Relaxed structures: P-3m1 HfS2(0001) on F-43m CdTe(110)

8 cells of HfS2(0001) on 3 of CdTe(110), with [1-100] along [001]; the film is strained by +3.8% and −4.6% in the plane and +0.8% along its normal. The learned potential PET-MAD placed the film on the substrate, for up to three pairs of terminations. DFT then relaxed up to 6 Å on each side of the interface, with the rest of the substrate held and the rest of the film rigid, and the same atoms of each slab alone.

The strained slab of P-3m1 HfS2(0001) alone (32 Hf and 64 S atoms), relaxed in r2SCAN+rVV10:
96
Lattice="0 6.5269 0 -13.8457 0 0 0 0 34.56" pbc="T T F"
S -11.582 0.209 6.974
S -8.118 0.209 6.973
S -4.658 0.207 6.973
S -1.197 0.208 6.975
S -13.311 3.472 6.975
S -9.85 3.472 6.973
S -6.389 3.473 6.973
S -2.925 3.471 6.973
Hf -11.581 2.342 8.418
Hf -8.12 2.343 8.416
Hf -4.659 2.341 8.411
Hf -1.197 2.341 8.418
Hf -13.312 5.604 8.418
Hf -9.85 5.606 8.415
Hf -6.388 5.606 8.418
Hf -2.927 5.604 8.416
S -13.31 1.22 9.858
S -9.848 1.22 9.857
S -6.387 1.221 9.856
S -2.928 1.22 9.856
S -11.579 4.485 9.857
S -8.119 4.484 9.856
S -4.657 4.483 9.855
S -1.197 4.484 9.858
S -11.581 0.079 12.866
S -8.119 0.079 12.866
S -4.658 0.079 12.866
S -1.196 0.079 12.866
S -13.311 3.343 12.866
S -9.85 3.343 12.866
S -6.388 3.343 12.866
S -2.927 3.343 12.866
Hf -11.58 2.219 14.31
Hf -8.119 2.219 14.31
Hf -4.658 2.219 14.31
Hf -1.196 2.219 14.31
Hf -13.311 5.483 14.31
Hf -9.85 5.483 14.31
Hf -6.388 5.483 14.31
Hf -2.927 5.483 14.31
S -13.311 1.097 15.755
S -9.85 1.097 15.755
S -6.388 1.097 15.755
S -2.927 1.097 15.755
S -11.581 4.361 15.755
S -8.119 4.361 15.755
S -4.658 4.361 15.755
S -1.196 4.361 15.755
S -11.581 0.079 18.797
S -8.119 0.079 18.797
S -4.658 0.079 18.797
S -1.196 0.079 18.797
S -13.311 3.343 18.797
S -9.85 3.343 18.797
S -6.388 3.343 18.797
S -2.927 3.343 18.797
Hf -11.58 2.219 20.241
Hf -8.119 2.219 20.241
Hf -4.658 2.219 20.241
Hf -1.196 2.219 20.241
Hf -13.311 5.483 20.241
Hf -9.85 5.483 20.241
Hf -6.388 5.483 20.241
Hf -2.927 5.483 20.241
S -13.311 1.097 21.686
S -9.85 1.097 21.686
S -6.388 1.097 21.686
S -2.927 1.097 21.686
S -11.581 4.361 21.686
S -8.119 4.361 21.686
S -4.658 4.361 21.686
S -1.196 4.361 21.686
S -13.314 3.241 24.705
S -9.853 3.241 24.705
S -6.391 3.241 24.705
S -2.93 3.241 24.705
S -11.583 6.505 24.705
S -8.122 6.505 24.705
S -4.661 6.505 24.705
S -1.199 6.505 24.705
Hf -11.585 2.12 26.146
Hf -8.123 2.12 26.146
Hf -4.662 2.12 26.146
Hf -1.2 2.12 26.146
Hf -13.315 5.384 26.146
Hf -9.854 5.384 26.146
Hf -6.392 5.384 26.146
Hf -2.931 5.384 26.146
S -13.311 0.986 27.587
S -9.85 0.986 27.587
S -6.388 0.986 27.587
S -2.927 0.986 27.587
S -11.581 4.25 27.587
S -8.119 4.25 27.587
S -4.658 4.25 27.587
S -1.196 4.25 27.587
